Relaxed structures from a DFT study of these cases:
- butyl(dimethylamino)dimethylsilane adsorbed on amorphous Si3N4 with 4.3 NH2 and 4.3 NH per nm²
- the reaction N-H* + SiMe2(nBu)(NMe2) → N-SiMe2(nBu)* + HNMe2 (SiMe2(nBu)(NMe2) = butyl(dimethylamino)dimethylsilane) on amorphous Si3N4 with 4.3 NH2 and 4.3 NH per nm²

They can include metastable forms and reference structures, such as a clean host or a free molecule. Learned potentials proposed many of the starting structures, and made any amorphous part.

A slab (C8H77N93Si63), relaxed in r2SCAN+rVV10 with the first 78 atoms held:
241
Lattice="14.8504 0 0 -0.2059 15.6823 0 0 0 32.5" pbc="T T F"
H 13.02 4.703 6
H 5.492 12.544 6
H 11.577 2.737 6.169
H 2.224 5.796 6.18
H 4.048 10.578 6.169
H 9.546 13.637 6.18
H 4.895 0.087 6.398
H 6.408 2.757 6.418
H 12.217 7.928 6.398
H 13.73 10.598 6.418
H 0.223 4.558 6.589
H 7.545 12.399 6.589
H 4.157 3.87 6.727
H 11.479 11.711 6.727
H 0.017 7.137 6.786
H 7.34 14.978 6.786
Si 12.192 3.86 6.898
Si 4.664 11.701 6.898
H 9.923 7.277 7.009
H 2.395 15.118 7.009
H 13.265 0.943 7.178
H 5.736 8.784 7.178
N 12.342 7.451 7.282
N 4.814 15.292 7.282
H 1.965 1.413 7.474
N 8.97 2.868 7.483
N 0.587 4.529 7.536
Si 2.178 5.07 7.478
H 9.287 9.254 7.474
N 1.441 10.709 7.483
N 7.909 12.37 7.536
Si 9.501 12.911 7.478
N 3.631 4.099 7.553
H 8.647 6.42 7.608
H 5.314 6.986 7.606
N 10.953 11.94 7.553
H 1.118 14.262 7.608
H 12.636 14.827 7.606
Si 7.124 2.7 7.714
N 10.98 4.927 7.706
Si 14.446 10.541 7.714
N 3.452 12.768 7.706
N 5.484 6.014 7.828
N 12.807 13.855 7.828
Si 10.975 6.671 7.867
Si 13.918 7.426 7.882
Si 3.447 14.512 7.867
Si 6.389 15.267 7.882
N 8.33 5.551 8.019
N 0.802 13.392 8.019
N 13.073 3.293 8.276
N 5.545 11.134 8.276
N 2.119 1.667 8.433
Si 9.514 4.366 8.401
N 9.441 9.508 8.433
Si 1.986 12.207 8.401
N 6.909 1.189 8.522
Si 13.011 1.568 8.501
N 14.232 9.03 8.522
Si 5.483 9.41 8.501
Si 4.238 5.205 8.708
Si 11.56 13.046 8.708
Si 14.318 4.451 8.774
Si 6.811 5.541 8.783
N 2.79 6.118 8.84
Si 6.79 12.292 8.774
Si 14.133 13.382 8.783
N 10.112 13.959 8.84
Si 9.845 1.893 8.914
N 6.641 3.792 8.904
Si 2.317 9.734 8.914
N 13.964 11.633 8.904
N 11.346 1.037 8.985
N 3.818 8.878 8.985
N 14.023 6.166 9.137
N 6.495 14.007 9.137
N 10.729 7.092 9.543
N 3.201 14.934 9.543
Si 3.138 1.027 9.628
N 14.387 1.167 9.561
Si 0.962 2.193 9.616
Si 10.462 8.868 9.628
N 6.861 9.013 9.558
Si 8.286 10.037 9.616
N 9.86 3.391 9.788
Si 2.902 7.545 9.838
N 2.331 11.232 9.787
Si 10.224 15.387 9.838
N 9.027 0.709 9.891
N 1.5 8.551 9.892
N 4.624 1.682 9.996
Si 5.54 3.095 10.038
N 0.449 3.791 9.996
N 11.947 9.524 9.998
Si 12.865 10.937 10.039
N 7.77 11.635 9.998
Si 7.381 1.084 10.217
Si 14.704 8.925 10.216
N 4.678 4.535 10.343
N 6.417 6.392 10.311
N 12 12.375 10.344
N 13.744 14.226 10.317
N 2.148 1.866 10.809
Si 13.8 6.343 10.823
N 9.473 9.712 10.806
Si 6.267 14.183 10.822
Si 14.513 0.032 10.898
Si 6.986 7.877 10.893
N 6.782 2.481 11.099
Si 11.026 6.261 11.1
N 14.111 10.324 11.095
Si 3.492 14.101 11.102
N 6.357 0.11 11.255
N 12.51 5.325 11.269
N 13.681 7.953 11.254
N 4.979 13.166 11.273
Si 10.186 3.418 11.45
Si 2.655 11.256 11.449
Si 5.722 5.374 11.506
N 3.517 7.366 11.458
Si 13.043 13.209 11.512
N 10.84 15.21 11.457
Si 4.928 1.015 11.616
Si 0.705 4.34 11.619
N 0.396 5.975 11.591
N 8.428 7.313 11.61
Si 12.251 8.856 11.615
Si 8.025 12.182 11.623
N 7.714 13.818 11.594
N 0.897 15.151 11.621
N 11.712 2.664 11.832
N 9.957 5.097 11.758
N 4.181 10.498 11.823
N 2.425 12.935 11.759
N 11.077 7.673 12.14
N 3.547 15.513 12.143
N 2.309 4.328 12.241
N 9.628 12.172 12.243
N 13.687 0.745 12.266
Si 11.936 0.947 12.275
Si 2.689 2.661 12.265
N 6.161 8.589 12.26
Si 4.411 8.785 12.271
Si 10.013 10.506 12.262
Si 12.74 3.983 12.397
N 7.168 4.761 12.361
Si 8.521 5.788 12.418
Si 5.206 11.816 12.393
N 14.485 12.593 12.377
Si 0.989 13.623 12.425
N 9.084 2.656 12.515
Si 7.448 3.079 12.536
Si 3.104 5.92 12.542
H 0.531 6.461 12.471
N 1.557 10.495 12.518
Si -0.082 10.909 12.541
Si 10.425 13.765 12.543
H 7.833 14.316 12.468
N 4.334 2.329 12.589
N 14.402 3.463 12.579
N 11.661 10.178 12.586
N 6.87 11.308 12.583
Si 2.144 0.115 12.847
Si 9.466 7.961 12.836
N 4.756 5.658 12.896
N 12.075 13.502 12.898
Si 14.693 1.88 13.224
H 9.499 2.074 13.235
Si 7.162 9.721 13.231
H 1.97 9.902 13.229
N 1.618 1.7 13.318
N 8.942 9.543 13.313
H 4.832 2.666 13.406
H 12.127 10.451 13.445
H 5.094 5.188 13.724
H 12.406 13.028 13.726
N 2.142 6.471 13.842
N 11.318 0.93 13.901
N 8.998 6.641 13.875
N 3.808 8.761 13.905
N 9.492 14.306 13.871
N 1.469 14.475 13.881
N 6.733 2.546 14.025
N 12.318 4.578 13.956
N 14.068 10.338 14.028
N 4.762 12.385 13.959
H 11.404 4.993 14.068
H 3.826 12.75 14.068
H 9.419 15.276 14.135
H 6.776 1.557 14.239
H 2.172 7.416 14.19
H 14.158 9.348 14.224
H 8.812 13.703 14.301
H 11.517 0.078 14.415
H 11.739 1.692 14.424
H 1.612 5.822 14.399
H 4.056 7.915 14.408
H 4.23 9.53 14.419
H 9.572 6.258 14.612
H 2.036 14.091 14.622
H 12.561 3.997 14.747
H 5.011 11.779 14.731
H 5.738 14.923 14.725
N 14.042 1.812 14.829
H 7.045 3.061 14.839
N 6.526 9.657 14.833
H 14.371 10.853 14.845
H 13.892 0.865 15.156
H 6.371 8.709 15.157
H 4.458 1.183 15.256
H 7.08 12.885 15.446
H 14.639 2.277 15.504
H 7.159 10.112 15.499
H 10.072 10.61 15.559
C 5.692 15.303 15.753
H 3.532 15.374 15.848
H 6.749 0.301 15.893
H 9.617 12.277 15.923
C 4.589 0.368 15.969
C 9.756 11.287 16.361
C 7.139 13.323 16.452
H 8 14.004 16.453
H 4.992 13.471 16.608
H 9.003 8.779 16.715
C 5.863 14.128 16.708
H 4.532 0.786 16.978
N 8.519 10.803 16.956
H 10.572 11.353 17.098
H 5.415 10.592 17.255
C 8.687 9.47 17.506
Si 7.447 11.956 17.702
H 5.845 14.502 17.741
H 7.745 9.101 17.914
C 5.852 11.08 18.13
H 9.444 9.432 18.305
H 5.126 11.802 18.511
H 5.99 10.325 18.907
H 9.118 13.203 19.057
C 8.166 12.706 19.264
H 7.494 13.451 19.696
H 8.348 11.946 20.028

A slab (C8H77N93Si63), relaxed in r2SCAN+rVV10 with the first 78 atoms held:
241
Lattice="14.8504 0 0 -0.2059 15.6823 0 0 0 32.5" pbc="T T F"
H 13.02 4.703 6
H 5.492 12.544 6
H 11.577 2.737 6.169
H 2.224 5.796 6.18
H 4.048 10.578 6.169
H 9.546 13.637 6.18
H 4.895 0.087 6.398
H 6.408 2.757 6.418
H 12.217 7.928 6.398
H 13.73 10.598 6.418
H 0.223 4.558 6.589
H 7.545 12.399 6.589
H 4.157 3.87 6.727
H 11.479 11.711 6.727
H 0.017 7.137 6.786
H 7.34 14.978 6.786
Si 12.192 3.86 6.898
Si 4.664 11.701 6.898
H 9.923 7.277 7.009
H 2.395 15.118 7.009
H 13.265 0.943 7.178
H 5.736 8.784 7.178
N 12.342 7.451 7.282
N 4.814 15.292 7.282
H 1.965 1.413 7.474
N 8.97 2.868 7.483
N 0.587 4.529 7.536
Si 2.178 5.07 7.478
H 9.287 9.254 7.474
N 1.441 10.709 7.483
N 7.909 12.37 7.536
Si 9.501 12.911 7.478
N 3.631 4.099 7.553
H 8.647 6.42 7.608
H 5.314 6.986 7.606
N 10.953 11.94 7.553
H 1.118 14.262 7.608
H 12.636 14.827 7.606
Si 7.124 2.7 7.714
N 10.98 4.927 7.706
Si 14.446 10.541 7.714
N 3.452 12.768 7.706
N 5.484 6.014 7.828
N 12.807 13.855 7.828
Si 10.975 6.671 7.867
Si 13.918 7.426 7.882
Si 3.447 14.512 7.867
Si 6.389 15.267 7.882
N 8.33 5.551 8.019
N 0.802 13.392 8.019
N 13.073 3.293 8.276
N 5.545 11.134 8.276
N 2.119 1.667 8.433
Si 9.514 4.366 8.401
N 9.441 9.508 8.433
Si 1.986 12.207 8.401
N 6.909 1.189 8.522
Si 13.011 1.568 8.501
N 14.232 9.03 8.522
Si 5.483 9.41 8.501
Si 4.238 5.205 8.708
Si 11.56 13.046 8.708
Si 14.318 4.451 8.774
Si 6.811 5.541 8.783
N 2.79 6.118 8.84
Si 6.79 12.292 8.774
Si 14.133 13.382 8.783
N 10.112 13.959 8.84
Si 9.845 1.893 8.914
N 6.641 3.792 8.904
Si 2.317 9.734 8.914
N 13.964 11.633 8.904
N 11.346 1.037 8.985
N 3.818 8.878 8.985
N 14.023 6.166 9.137
N 6.495 14.007 9.137
N 10.729 7.092 9.543
N 3.201 14.934 9.543
Si 3.139 1.026 9.63
N 14.388 1.167 9.56
Si 0.963 2.192 9.616
Si 10.462 8.869 9.628
N 6.863 9.017 9.555
Si 8.288 10.041 9.615
N 9.857 3.391 9.79
Si 2.901 7.543 9.835
N 2.325 11.232 9.785
Si 10.225 15.388 9.839
N 9.027 0.71 9.893
N 1.501 8.552 9.894
N 4.623 1.684 9.999
Si 5.54 3.096 10.039
N 0.452 3.791 9.993
N 11.948 9.524 9.997
Si 12.865 10.938 10.039
N 7.768 11.634 10.002
Si 7.38 1.084 10.219
Si 14.705 8.927 10.216
N 4.679 4.538 10.342
N 6.415 6.399 10.304
N 11.998 12.375 10.344
N 13.743 14.225 10.317
N 2.147 1.863 10.81
Si 13.804 6.345 10.822
N 9.476 9.717 10.807
Si 6.272 14.18 10.827
Si 14.515 0.031 10.897
Si 6.988 7.88 10.886
N 6.775 2.479 11.108
Si 11.03 6.262 11.098
N 14.109 10.324 11.097
Si 3.494 14.1 11.103
N 6.355 0.108 11.249
N 12.513 5.327 11.262
N 13.684 7.954 11.256
N 4.981 13.163 11.287
Si 2.649 11.252 11.444
Si 10.184 3.421 11.452
Si 5.722 5.383 11.499
N 3.517 7.358 11.453
Si 13.04 13.211 11.513
N 10.848 15.217 11.455
Si 4.932 1.014 11.62
Si 0.71 4.338 11.616
N 0.4 5.975 11.59
N 8.433 7.323 11.604
Si 12.253 8.858 11.614
Si 8.022 12.181 11.631
N 7.711 13.813 11.6
N 0.897 15.147 11.622
N 11.711 2.672 11.834
N 9.961 5.1 11.757
N 4.175 10.482 11.793
N 2.426 12.931 11.76
N 11.08 7.675 12.139
N 3.546 15.513 12.139
N 2.312 4.324 12.239
N 13.692 0.748 12.264
Si 11.944 0.954 12.27
Si 2.691 2.656 12.267
N 7.175 4.776 12.335
N 6.157 8.583 12.252
Si 4.407 8.776 12.256
Si 10.016 10.513 12.262
N 9.626 12.177 12.255
Si 12.746 3.99 12.393
Si 8.526 5.798 12.408
Si 5.196 11.792 12.381
N 14.485 12.594 12.38
Si 0.992 13.622 12.429
N 9.077 2.663 12.521
Si 7.442 3.099 12.538
Si 3.107 5.913 12.54
H 0.53 6.459 12.471
N 1.556 10.5 12.524
Si -0.084 10.911 12.544
Si 10.421 13.776 12.546
H 7.874 14.298 12.479
N 4.332 2.319 12.601
N 14.406 3.462 12.574
N 11.663 10.18 12.584
N 6.862 11.298 12.588
Si 2.146 0.114 12.844
Si 9.47 7.966 12.834
N 4.76 5.658 12.895
N 12.073 13.5 12.901
Si 14.696 1.882 13.224
H 9.487 2.07 13.234
Si 7.166 9.708 13.221
H 1.964 9.88 13.214
N 1.619 1.697 13.319
N 8.943 9.549 13.315
H 4.838 2.687 13.402
H 12.126 10.451 13.446
H 5.097 5.173 13.714
H 12.407 13.017 13.722
N 9.442 14.408 13.79
N 11.349 0.956 13.906
N 12.345 4.607 13.948
N 2.153 6.457 13.85
N 8.996 6.646 13.869
N 3.792 8.761 13.886
N 1.477 14.475 13.883
N 14.065 10.341 14.032
N 4.707 12.278 13.969
N 6.713 2.663 14.051
H 11.439 5.038 14.064
H 3.742 12.56 14.075
H 9.565 15.376 14.057
H 2.149 7.407 14.183
H 14.136 9.348 14.219
H 6.733 1.696 14.346
H 11.603 0.133 14.44
H 11.736 1.755 14.399
H 1.59 5.811 14.378
H 4.025 7.918 14.401
H 4.191 9.537 14.405
H 6.936 15.439 14.366
H 9.561 6.259 14.61
H 9.063 13.859 14.55
H 2.063 14.098 14.614
H 5.726 14.19 14.623
H 12.583 4.034 14.745
H 4.977 11.639 14.708
N 14.054 1.827 14.834
H 7.028 3.243 14.819
N 6.525 9.573 14.826
H 14.393 10.842 14.848
H 5.572 0.149 15.122
H 6.306 8.614 15.067
C 6.169 15.089 15.064
H 13.914 0.882 15.171
H 9.925 3.508 15.262
H 7.115 12.407 15.255
H 14.663 2.295 15.495
H 7.16 9.925 15.531
H 8.613 1.382 15.622
H 8.753 11.847 15.597
C 7.866 12.318 16.043
C 10.191 3.497 16.323
H 11.148 2.975 16.41
H 10.347 4.529 16.646
N 8.192 13.622 16.592
C 8.86 1.369 16.691
H 9.79 0.793 16.761
H 7.48 11.628 16.814
Si 6.882 14.764 16.753
C 9.117 2.802 17.145
H 8.178 3.366 17.082
H 10.148 13.119 17.159
C 7.749 0.677 17.484
H 6.878 1.347 17.538
H 5.106 13.175 17.451
C 9.231 13.531 17.599
C 5.526 14.096 17.864
H 9.468 14.516 18.002
H 4.705 14.811 17.965
H 9.393 2.801 18.206
H 8.952 12.876 18.441
H 8.06 0.534 18.526
H 5.895 13.872 18.868

A slab (C8H77N93Si63), relaxed in r2SCAN+rVV10 with the first 78 atoms held:
241
Lattice="14.8504 0 0 -0.2059 15.6823 0 0 0 32.5" pbc="T T F"
H 13.02 4.703 6
H 5.492 12.544 6
H 11.577 2.737 6.169
H 2.224 5.796 6.18
H 4.048 10.578 6.169
H 9.546 13.637 6.18
H 4.895 0.087 6.398
H 6.408 2.757 6.418
H 12.217 7.928 6.398
H 13.73 10.598 6.418
H 0.223 4.558 6.589
H 7.545 12.399 6.589
H 4.157 3.87 6.727
H 11.479 11.711 6.727
H 0.017 7.137 6.786
H 7.34 14.978 6.786
Si 12.192 3.86 6.898
Si 4.664 11.701 6.898
H 9.923 7.277 7.009
H 2.395 15.118 7.009
H 13.265 0.943 7.178
H 5.736 8.784 7.178
N 12.342 7.451 7.282
N 4.814 15.292 7.282
H 1.965 1.413 7.474
N 8.97 2.868 7.483
N 0.587 4.529 7.536
Si 2.178 5.07 7.478
H 9.287 9.254 7.474
N 1.441 10.709 7.483
N 7.909 12.37 7.536
Si 9.501 12.911 7.478
N 3.631 4.099 7.553
H 8.647 6.42 7.608
H 5.314 6.986 7.606
N 10.953 11.94 7.553
H 1.118 14.262 7.608
H 12.636 14.827 7.606
Si 7.124 2.7 7.714
N 10.98 4.927 7.706
Si 14.446 10.541 7.714
N 3.452 12.768 7.706
N 5.484 6.014 7.828
N 12.807 13.855 7.828
Si 10.975 6.671 7.867
Si 13.918 7.426 7.882
Si 3.447 14.512 7.867
Si 6.389 15.267 7.882
N 8.33 5.551 8.019
N 0.802 13.392 8.019
N 13.073 3.293 8.276
N 5.545 11.134 8.276
N 2.119 1.667 8.433
Si 9.514 4.366 8.401
N 9.441 9.508 8.433
Si 1.986 12.207 8.401
N 6.909 1.189 8.522
Si 13.011 1.568 8.501
N 14.232 9.03 8.522
Si 5.483 9.41 8.501
Si 4.238 5.205 8.708
Si 11.56 13.046 8.708
Si 14.318 4.451 8.774
Si 6.811 5.541 8.783
N 2.79 6.118 8.84
Si 6.79 12.292 8.774
Si 14.133 13.382 8.783
N 10.112 13.959 8.84
Si 9.845 1.893 8.914
N 6.641 3.792 8.904
Si 2.317 9.734 8.914
N 13.964 11.633 8.904
N 11.346 1.037 8.985
N 3.818 8.878 8.985
N 14.023 6.166 9.137
N 6.495 14.007 9.137
N 10.729 7.092 9.543
N 3.201 14.934 9.543
Si 3.134 1.024 9.637
N 14.386 1.166 9.559
Si 0.957 2.192 9.611
Si 10.459 8.866 9.628
N 6.857 9.011 9.564
Si 8.284 10.034 9.617
N 9.862 3.39 9.788
Si 2.902 7.546 9.838
N 2.336 11.232 9.789
Si 10.223 15.386 9.839
N 9.027 0.71 9.891
N 1.499 8.55 9.89
N 4.601 1.707 10.046
Si 5.549 3.097 10.036
N 0.448 3.79 9.994
N 11.944 9.523 10.001
Si 12.865 10.934 10.039
N 7.772 11.633 9.996
Si 7.378 1.081 10.217
Si 14.704 8.925 10.217
N 4.677 4.531 10.342
N 6.414 6.388 10.313
N 12 12.374 10.343
N 13.742 14.225 10.316
N 2.133 1.858 10.809
Si 13.794 6.343 10.823
N 9.467 9.702 10.809
Si 6.271 14.18 10.82
Si 14.512 0.03 10.896
Si 6.983 7.872 10.899
N 6.773 2.473 11.096
Si 11.015 6.255 11.1
N 14.116 10.325 11.092
Si 3.502 14.104 11.105
N 6.352 0.103 11.235
N 12.504 5.324 11.267
N 13.678 7.953 11.256
N 4.982 13.163 11.269
Si 10.177 3.414 11.454
Si 5.722 5.365 11.505
N 3.514 7.375 11.459
Si 2.659 11.258 11.452
Si 13.043 13.207 11.51
N 10.837 15.208 11.459
Si 4.951 1.024 11.643
Si 0.704 4.341 11.614
N 0.392 5.975 11.591
N 8.421 7.298 11.616
Si 12.242 8.848 11.617
Si 8.03 12.182 11.619
N 7.719 13.819 11.594
N 0.898 15.148 11.614
N 11.708 2.66 11.833
N 9.947 5.092 11.759
N 4.183 10.503 11.843
N 2.43 12.938 11.761
N 11.069 7.666 12.143
Si 2.691 2.661 12.248
N 2.313 4.326 12.225
N 9.632 12.164 12.238
N 3.555 15.517 12.151
N 13.69 0.744 12.266
Si 11.935 0.944 12.275
N 6.163 8.588 12.271
Si 4.411 8.786 12.281
Si 10.011 10.497 12.264
Si 12.735 3.982 12.395
N 7.153 4.729 12.362
Si 8.505 5.768 12.426
Si 5.213 11.825 12.401
N 14.487 12.592 12.376
Si 0.991 13.622 12.424
N 9.082 2.656 12.523
Si 3.108 5.924 12.536
H 0.526 6.461 12.471
N 1.558 10.495 12.517
Si -0.081 10.908 12.54
Si 10.426 13.758 12.545
H 7.822 14.312 12.473
Si 7.431 3.035 12.56
N 14.402 3.465 12.575
N 11.66 10.172 12.585
N 6.875 11.308 12.579
N 4.349 2.336 12.665
Si 2.143 0.114 12.832
Si 9.457 7.947 12.842
N 4.758 5.674 12.889
N 12.078 13.499 12.896
Si 14.693 1.884 13.219
H 9.498 1.998 13.175
Si 7.165 9.726 13.228
H 1.969 9.904 13.232
N 1.625 1.702 13.315
N 8.939 9.535 13.318
H 12.119 10.432 13.452
H 4.417 2.166 13.666
H 5.066 5.125 13.679
H 12.41 13.029 13.725
N 2.144 6.456 13.846
N 11.31 0.919 13.899
N 8.982 6.631 13.877
N 3.814 8.747 13.918
N 9.498 14.28 13.883
N 1.467 14.483 13.879
N 6.918 2.276 14.012
N 12.315 4.585 13.953
N 14.07 10.339 14.028
N 4.79 12.428 13.96
H 11.405 5.013 14.053
H 3.87 12.833 14.063
H 2.187 7.395 14.21
H 14.166 9.349 14.226
H 9.409 15.245 14.156
H 8.846 13.653 14.323
H 11.512 0.067 14.41
H 11.726 1.682 14.424
H 1.6 5.804 14.386
H 4.089 7.906 14.417
H 4.219 9.525 14.431
H 6.076 2.467 14.532
H 9.526 6.255 14.64
H 2.04 14.1 14.617
H 7.667 2.068 14.655
H 12.533 3.997 14.744
H 5.023 11.839 14.747
N 14.032 1.835 14.819
N 6.514 9.702 14.834
H 14.37 10.858 14.843
H 4.5 0.053 15.065
H 13.922 0.898 15.188
H 6.261 6.697 15.187
H 6.38 8.773 15.214
H 2.402 3.501 15.43
H 2.999 0.906 15.473
H 14.578 2.374 15.481
H 5.868 4.347 15.542
H 7.099 10.217 15.483
H 4.354 5.243 15.615
C 3.956 0.564 15.87
H 6.54 0.647 16.134
C 5.293 5.056 16.151
C 6.082 6.363 16.217
N 4.737 1.695 16.364
C 2.283 3.302 16.498
H 8.006 5.419 16.487
H 1.576 2.475 16.596
H 5.472 7.129 16.714
H 3.549 15.496 16.654
H 8.01 7.147 16.831
C 6.015 1.233 16.894
C 7.422 6.232 16.928
H 1.836 4.182 16.967
H 6.647 2.081 17.168
Si 3.895 2.882 17.343
C 4.97 4.408 17.498
H 5.899 0.59 17.781
H 5.889 4.164 18.043
H 7.298 6.02 17.991
H 4.432 5.122 18.137
H 2.938 1.293 19.007
C 3.529 2.211 19.055
H 4.445 1.988 19.607
H 2.961 2.935 19.645

A slab (C8H77N93Si63), relaxed in r2SCAN+rVV10 with the first 78 atoms held:
241
Lattice="14.8504 0 0 -0.2059 15.6823 0 0 0 32.5" pbc="T T F"
H 13.02 4.703 6
H 5.492 12.544 6
H 11.577 2.737 6.169
H 2.224 5.796 6.18
H 4.048 10.578 6.169
H 9.546 13.637 6.18
H 4.895 0.087 6.398
H 6.408 2.757 6.418
H 12.217 7.928 6.398
H 13.73 10.598 6.418
H 0.223 4.558 6.589
H 7.545 12.399 6.589
H 4.157 3.87 6.727
H 11.479 11.711 6.727
H 0.017 7.137 6.786
H 7.34 14.978 6.786
Si 12.192 3.86 6.898
Si 4.664 11.701 6.898
H 9.923 7.277 7.009
H 2.395 15.118 7.009
H 13.265 0.943 7.178
H 5.736 8.784 7.178
N 12.342 7.451 7.282
N 4.814 15.292 7.282
H 1.965 1.413 7.474
N 8.97 2.868 7.483
N 0.587 4.529 7.536
Si 2.178 5.07 7.478
H 9.287 9.254 7.474
N 1.441 10.709 7.483
N 7.909 12.37 7.536
Si 9.501 12.911 7.478
N 3.631 4.099 7.553
H 8.647 6.42 7.608
H 5.314 6.986 7.606
N 10.953 11.94 7.553
H 1.118 14.262 7.608
H 12.636 14.827 7.606
Si 7.124 2.7 7.714
N 10.98 4.927 7.706
Si 14.446 10.541 7.714
N 3.452 12.768 7.706
N 5.484 6.014 7.828
N 12.807 13.855 7.828
Si 10.975 6.671 7.867
Si 13.918 7.426 7.882
Si 3.447 14.512 7.867
Si 6.389 15.267 7.882
N 8.33 5.551 8.019
N 0.802 13.392 8.019
N 13.073 3.293 8.276
N 5.545 11.134 8.276
N 2.119 1.667 8.433
Si 9.514 4.366 8.401
N 9.441 9.508 8.433
Si 1.986 12.207 8.401
N 6.909 1.189 8.522
Si 13.011 1.568 8.501
N 14.232 9.03 8.522
Si 5.483 9.41 8.501
Si 4.238 5.205 8.708
Si 11.56 13.046 8.708
Si 14.318 4.451 8.774
Si 6.811 5.541 8.783
N 2.79 6.118 8.84
Si 6.79 12.292 8.774
Si 14.133 13.382 8.783
N 10.112 13.959 8.84
Si 9.845 1.893 8.914
N 6.641 3.792 8.904
Si 2.317 9.734 8.914
N 13.964 11.633 8.904
N 11.346 1.037 8.985
N 3.818 8.878 8.985
N 14.023 6.166 9.137
N 6.495 14.007 9.137
N 10.729 7.092 9.543
N 3.201 14.934 9.543
Si 3.138 1.026 9.628
N 14.387 1.17 9.561
Si 0.962 2.194 9.616
Si 10.46 8.867 9.628
N 6.859 9.01 9.561
Si 8.285 10.035 9.616
N 9.862 3.391 9.788
Si 2.902 7.545 9.838
N 2.333 11.232 9.788
Si 10.224 15.386 9.839
N 9.028 0.709 9.892
N 1.499 8.55 9.891
N 4.623 1.683 9.999
Si 5.543 3.095 10.039
N 0.447 3.791 9.997
N 11.947 9.522 9.993
Si 12.863 10.935 10.036
N 7.77 11.633 9.997
Si 7.382 1.084 10.216
Si 14.704 8.926 10.217
N 4.678 4.534 10.343
N 6.421 6.386 10.316
N 12 12.374 10.34
N 13.738 14.232 10.312
N 2.148 1.867 10.807
Si 13.798 6.344 10.823
N 9.471 9.708 10.808
Si 6.269 14.185 10.822
Si 14.512 0.035 10.897
Si 6.986 7.874 10.897
N 6.789 2.483 11.094
Si 11.022 6.262 11.101
N 14.104 10.323 11.097
Si 3.493 14.1 11.101
N 6.357 0.112 11.254
N 12.508 5.326 11.271
N 13.681 7.952 11.254
N 4.979 13.166 11.27
Si 10.184 3.419 11.451
Si 5.722 5.368 11.51
N 3.518 7.369 11.458
Si 2.655 11.257 11.451
Si 13.042 13.212 11.503
N 10.839 15.211 11.461
Si 4.925 1.013 11.615
Si 0.704 4.341 11.621
N 0.393 5.975 11.592
N 8.426 7.311 11.619
Si 12.251 8.857 11.614
Si 8.025 12.182 11.62
N 7.715 13.818 11.593
N 0.897 15.153 11.615
N 11.71 2.667 11.836
N 9.954 5.096 11.761
N 4.18 10.505 11.838
N 2.424 12.936 11.761
N 11.074 7.675 12.139
N 3.546 15.513 12.142
N 2.309 4.329 12.237
N 9.628 12.171 12.241
N 13.687 0.748 12.266
Si 11.936 0.95 12.277
Si 2.691 2.663 12.261
N 6.16 8.588 12.265
Si 4.409 8.788 12.275
Si 10.01 10.504 12.263
Si 12.739 3.986 12.4
N 7.164 4.752 12.375
Si 8.517 5.784 12.425
Si 5.208 11.826 12.4
N 14.486 12.599 12.365
Si 0.988 13.627 12.423
N 9.085 2.654 12.517
Si 7.447 3.068 12.54
Si 3.105 5.92 12.538
H 0.533 6.466 12.469
N 1.552 10.487 12.511
Si -0.082 10.916 12.54
Si 10.425 13.762 12.542
H 7.843 14.304 12.473
N 4.34 2.336 12.584
N 14.4 3.466 12.584
N 11.655 10.173 12.586
N 6.871 11.306 12.58
Si 2.141 0.118 12.841
Si 9.466 7.958 12.845
N 4.756 5.661 12.897
N 12.076 13.494 12.893
Si 14.693 1.881 13.227
H 9.498 2.059 13.227
Si 7.165 9.723 13.222
H 1.965 9.918 13.242
N 1.619 1.704 13.317
N 8.938 9.544 13.316
H 4.798 2.598 13.45
H 12.167 10.506 13.396
H 5.085 5.174 13.719
H 12.399 12.971 13.694
N 2.144 6.472 13.837
N 11.324 0.931 13.907
N 8.992 6.638 13.881
N 3.806 8.759 13.91
N 9.474 14.305 13.856
N 1.464 14.482 13.879
N 6.746 2.5 14.029
N 12.317 4.584 13.964
N 14.052 10.382 14.021
N 4.788 12.423 13.959
H 11.38 4.947 14.078
H 3.873 12.836 14.071
H 6.833 1.509 14.223
H 2.177 7.42 14.176
H 9.485 15.252 14.198
H 14.131 9.408 14.282
H 11.567 0.094 14.427
H 11.726 1.711 14.418
H 1.607 5.831 14.396
H 4.058 7.915 14.414
H 4.217 9.532 14.425
H 8.914 13.659 14.385
H 9.562 6.263 14.624
H 2.027 14.103 14.626
H 12.582 4.002 14.749
H 5.03 11.841 14.749
N 14.05 1.806 14.835
H 7.058 3.011 14.845
N 6.519 9.659 14.831
H 14.263 10.937 14.84
H 11.598 8.883 14.966
H 13.881 0.858 15.152
H 6.391 8.712 15.168
H 13.93 7.369 15.42
H 12.407 14.154 15.448
H 14.663 2.247 15.51
H 7.113 10.14 15.496
H 11.642 7.236 15.591
H 0.675 8.114 15.636
C 11.405 8.272 15.851
H 12.112 11.557 15.858
H 10.331 8.327 16.053
C 14.636 7.745 16.164
C 12.652 14.246 16.509
H 13.741 14.214 16.594
H 0.111 6.886 16.776
H 12.316 15.231 16.844
C 12.438 11.737 16.89
H 13.535 11.701 16.868
N 14.056 8.813 16.952
H 10.911 13.208 17.249
Si 12.362 8.858 17.338
C 12.002 13.134 17.323
H 1.025 9.785 17.363
C 11.913 10.626 17.801
H 10.816 10.67 17.838
C 0.161 9.362 17.892
H 12.245 13.266 18.384
H 14.558 10.162 18.481
H 12.164 6.723 18.609
H 0.546 8.606 18.595
C 11.941 7.774 18.811
H 12.237 10.819 18.832
H 10.88 7.842 19.067
H 12.51 8.067 19.697
